Relaxed surfaces of TlTe (Fm-3m)

Miller indices refer to the conventional cell with roughly a = 6.3 Å. A slab's termination, or an adsorbate's site, needn't be the most stable one. Unless it was free, the lattice is the bulk crystal's, which may come from another functional.

A (100) slab (5 Te and 5 Tl atoms), relaxed in r2SCAN+rVV10:
10
Lattice="4.4771 0 0 0 4.4771 0 0 0 27.0631" pbc="T T F"
Te 0 0 6.868
Tl 2.239 2.239 7.149
Tl 0 0 10.141
Te 2.239 2.239 10.266
Te 0 0 13.532
Tl 2.239 2.239 13.532
Te 2.239 2.239 16.797
Tl 0 0 16.922
Tl 2.239 2.239 19.914
Te 0 0 20.195

A (111) slab (8 Te and 8 Tl atoms), relaxed in r2SCAN+rVV10 with the first 8 atoms held:
16
Lattice="4.4771 0 0 0 7.7545 0 0 0 27.1943" pbc="T T F"
Te 2.239 1.292 10.856
Te 0 5.17 10.856
Tl 0 2.585 12.683
Tl 2.239 6.462 12.683
Te 0 0 14.511
Te 2.239 3.877 14.511
Tl 2.239 1.292 16.339
Tl 0 5.17 16.339
Te 0 0.179 6.711
Te 2.239 4.056 6.711
Tl 2.239 1.484 8.068
Tl 0 5.361 8.068
Te 0 2.571 18.264
Te 2.239 6.448 18.264
Tl 2.239 3.864 20.096
Tl 0 7.741 20.096

A (311) slab (16 Te and 16 Tl atoms), relaxed in r2SCAN+rVV10 with the first 14 atoms held:
32
Lattice="7.7545 0 0 2.5848 8.5729 0 0 0 29.6722" pbc="T T F"
Tl 2.585 3.897 11.973
Tl 3.877 8.183 11.973
Te 3.877 1.169 12.927
Te 5.17 5.456 12.927
Tl 6.462 2.728 13.882
Tl 7.755 7.014 13.882
Te 0 0 14.836
Te 1.292 4.286 14.836
Tl 2.585 1.559 15.791
Tl 3.877 5.845 15.791
Te 5.17 3.117 16.745
Te 6.462 7.404 16.745
Tl 6.462 0.39 17.7
Tl 7.755 4.676 17.7
Te 8.19 4.605 6.978
Tl 2.625 5.941 8.328
Te 4.718 7.958 8.263
Tl 1.435 2.247 8.397
Te 4.075 3.451 8.847
Tl 6.5 5.242 9.762
Tl 5.034 0.657 9.971
Te 7.717 2.355 10.941
Te 9.12 6.588 10.973
Te 1.33 1.932 18.731
Te 2.512 6.272 18.699
Tl 4.013 3.63 19.701
Tl 5.132 7.618 19.911
Te 4.972 0.836 20.825
Tl 7.612 2.04 21.275
Tl 9.007 6.919 21.345
Te 6.914 4.902 21.41
Te 3.442 8.254 22.694

A (210) slab (11 Te and 11 Tl atoms), relaxed in r2SCAN+rVV10:
22
Lattice="6.3315 0 0 -3.1658 7.0789 0 0 0 28.5577" pbc="T T F"
Te 3.166 0.464 6.966
Tl 0 0.454 7.259
Te 0 3.304 8.452
Tl 3.166 3.04 8.646
Tl 0 6.061 9.694
Te 3.166 5.976 9.99
Tl 0 1.672 11.33
Te 3.166 1.581 11.414
Te 0 4.38 12.824
Tl 3.166 4.31 12.922
Te 0 0 14.279
Tl 3.166 0 14.279
Tl 0 2.769 15.636
Te 3.166 2.699 15.734
Te 0 5.498 17.143
Tl 3.166 5.407 17.227
Te 0 1.103 18.568
Tl 3.166 1.017 18.864
Tl 0 4.039 19.912
Te 3.166 3.775 20.106
Tl 3.166 6.625 21.299
Te 0 6.615 21.592
